Relaxed structures: ScAg3As2O8

Hydrostatic pressure was applied to ScAg3As2O8. The atoms and the lattice relaxed at each pressure.

ScAg3As2O8 (C2/m), at 2 GPa, relaxed in HSE06:
{"group": "C2/m", "cell": {"a": 9.045, "b": 5.726, "c": 7.194, "beta": 94.06}, "sites": [["Ag", "2a", 0, 0, 0], ["Ag", "4i", 0.174, 0.5, 0.2006], ["As", "4i", 0.1589, 0.5, 0.7095], ["O", "4i", 0.2274, 0, 0.4646], ["O", "4i", 0.2419, 0, 0.086], ["O", "8j", 0.0446, 0.2651, 0.6992], ["Sc", "2c", 0, 0, 0.5]]}

ScAg3As2O8 (C2/m), at 2 GPa, relaxed in PBEsol:
{"group": "C2/m", "cell": {"a": 9.059, "b": 5.702, "c": 7.02, "beta": 95.07}, "sites": [["Ag", "2a", 0, 0, 0], ["Ag", "4i", 0.1676, 0.5, 0.2009], ["As", "4i", 0.1609, 0.5, 0.7126], ["O", "4i", 0.2276, 0, 0.469], ["O", "4i", 0.2366, 0, 0.0747], ["O", "8j", 0.0433, 0.2642, 0.7035], ["Sc", "2c", 0, 0, 0.5]]}

ScAg3As2O8 (C2/m), at 2 GPa, relaxed in r2SCAN:
{"group": "C2/m", "cell": {"a": 9.019, "b": 5.693, "c": 7.158, "beta": 94.0}, "sites": [["Ag", "2a", 0, 0, 0], ["Ag", "4i", 0.1749, 0.5, 0.199], ["As", "4i", 0.1582, 0.5, 0.7091], ["O", "4i", 0.2296, 0, 0.469], ["O", "4i", 0.24, 0, 0.0862], ["O", "8j", 0.0423, 0.2639, 0.7015], ["Sc", "2c", 0, 0, 0.5]]}

ScAg3As2O8 (C2/m), at 4 GPa, relaxed in HSE06:
{"group": "C2/m", "cell": {"a": 9.004, "b": 5.685, "c": 7.139, "beta": 93.86}, "sites": [["Ag", "2a", 0, 0, 0], ["Ag", "4i", 0.175, 0.5, 0.2006], ["As", "4i", 0.1582, 0.5, 0.7093], ["O", "4i", 0.2287, 0, 0.4674], ["O", "4i", 0.2414, 0, 0.0863], ["O", "8j", 0.043, 0.2644, 0.7005], ["Sc", "2c", 0, 0, 0.5]]}

ScAg3As2O8 (C2/m), at 4 GPa, relaxed in PBEsol:
{"group": "C2/m", "cell": {"a": 9.03, "b": 5.66, "c": 6.974, "beta": 95.01}, "sites": [["Ag", "2a", 0, 0, 0], ["Ag", "4i", 0.1677, 0.5, 0.2008], ["As", "4i", 0.1607, 0.5, 0.7126], ["O", "4i", 0.2283, 0, 0.4708], ["O", "4i", 0.236, 0, 0.0744], ["O", "8j", 0.0424, 0.2635, 0.7047], ["Sc", "2c", 0, 0, 0.5]]}

ScAg3As2O8 (C2/m), at 4 GPa, relaxed in r2SCAN:
{"group": "C2/m", "cell": {"a": 8.968, "b": 5.653, "c": 7.119, "beta": 93.69}, "sites": [["Ag", "2a", 0, 0, 0], ["Ag", "4i", 0.1765, 0.5, 0.198], ["As", "4i", 0.1572, 0.5, 0.7082], ["O", "4i", 0.2311, 0, 0.4722], ["O", "4i", 0.2397, 0, 0.088], ["O", "8j", 0.0403, 0.2633, 0.7026], ["Sc", "2c", 0, 0, 0.5]]}

ScAg3As2O8 (C2/m), at 6 GPa, relaxed in HSE06:
{"group": "C2/m", "cell": {"a": 8.959, "b": 5.647, "c": 7.096, "beta": 93.62}, "sites": [["Ag", "2a", 0, 0, 0], ["Ag", "4i", 0.1761, 0.5, 0.2], ["As", "4i", 0.1573, 0.5, 0.7087], ["O", "4i", 0.23, 0, 0.4702], ["O", "4i", 0.241, 0, 0.0873], ["O", "8j", 0.0414, 0.2638, 0.7016], ["Sc", "2c", 0, 0, 0.5]]}

ScAg3As2O8 (C2/m), at 6 GPa, relaxed in PBEsol:
{"group": "C2/m", "cell": {"a": 9.001, "b": 5.619, "c": 6.935, "beta": 94.97}, "sites": [["Ag", "2a", 0, 0, 0], ["Ag", "4i", 0.1676, 0.5, 0.2001], ["As", "4i", 0.1606, 0.5, 0.7123], ["O", "4i", 0.2289, 0, 0.4727], ["O", "4i", 0.2355, 0, 0.0745], ["O", "8j", 0.0416, 0.263, 0.7057], ["Sc", "2c", 0, 0, 0.5]]}

ScAg3As2O8 (C2/m), at 6 GPa, relaxed in r2SCAN:
{"group": "C2/m", "cell": {"a": 8.908, "b": 5.615, "c": 7.093, "beta": 93.25}, "sites": [["Ag", "2a", 0, 0, 0], ["Ag", "4i", 0.1789, 0.5, 0.1962], ["As", "4i", 0.1558, 0.5, 0.7068], ["O", "4i", 0.2329, 0, 0.4761], ["O", "4i", 0.2395, 0, 0.091], ["O", "8j", 0.038, 0.2626, 0.7036], ["Sc", "2c", 0, 0, 0.5]]}

ScAg3As2O8 (C2/m), at 8 GPa, relaxed in HSE06:
{"group": "C2/m", "cell": {"a": 8.913, "b": 5.61, "c": 7.062, "beta": 93.35}, "sites": [["Ag", "2a", 0, 0, 0], ["Ag", "4i", 0.1774, 0.5, 0.1987], ["As", "4i", 0.1564, 0.5, 0.7078], ["O", "4i", 0.2313, 0, 0.4732], ["O", "4i", 0.2406, 0, 0.089], ["O", "8j", 0.0397, 0.2632, 0.7026], ["Sc", "2c", 0, 0, 0.5]]}

ScAg3As2O8 (C2/m), at 8 GPa, relaxed in PBEsol:
{"group": "C2/m", "cell": {"a": 8.972, "b": 5.582, "c": 6.902, "beta": 94.92}, "sites": [["Ag", "2a", 0, 0, 0], ["Ag", "4i", 0.1675, 0.5, 0.1989], ["As", "4i", 0.1604, 0.5, 0.7117], ["O", "4i", 0.2296, 0, 0.4747], ["O", "4i", 0.2349, 0, 0.0749], ["O", "8j", 0.0408, 0.2625, 0.7067], ["Sc", "2c", 0, 0, 0.5]]}

ScAg3As2O8 (C2/m), at 8 GPa, relaxed in r2SCAN:
{"group": "C2/m", "cell": {"a": 8.837, "b": 5.58, "c": 7.078, "beta": 92.64}, "sites": [["Ag", "2a", 0, 0, 0], ["Ag", "4i", 0.1824, 0.5, 0.1938], ["As", "4i", 0.1539, 0.5, 0.7048], ["O", "4i", 0.2349, 0, 0.4805], ["O", "4i", 0.2394, 0, 0.0954], ["O", "8j", 0.035, 0.2619, 0.7044], ["Sc", "2c", 0, 0, 0.5]]}
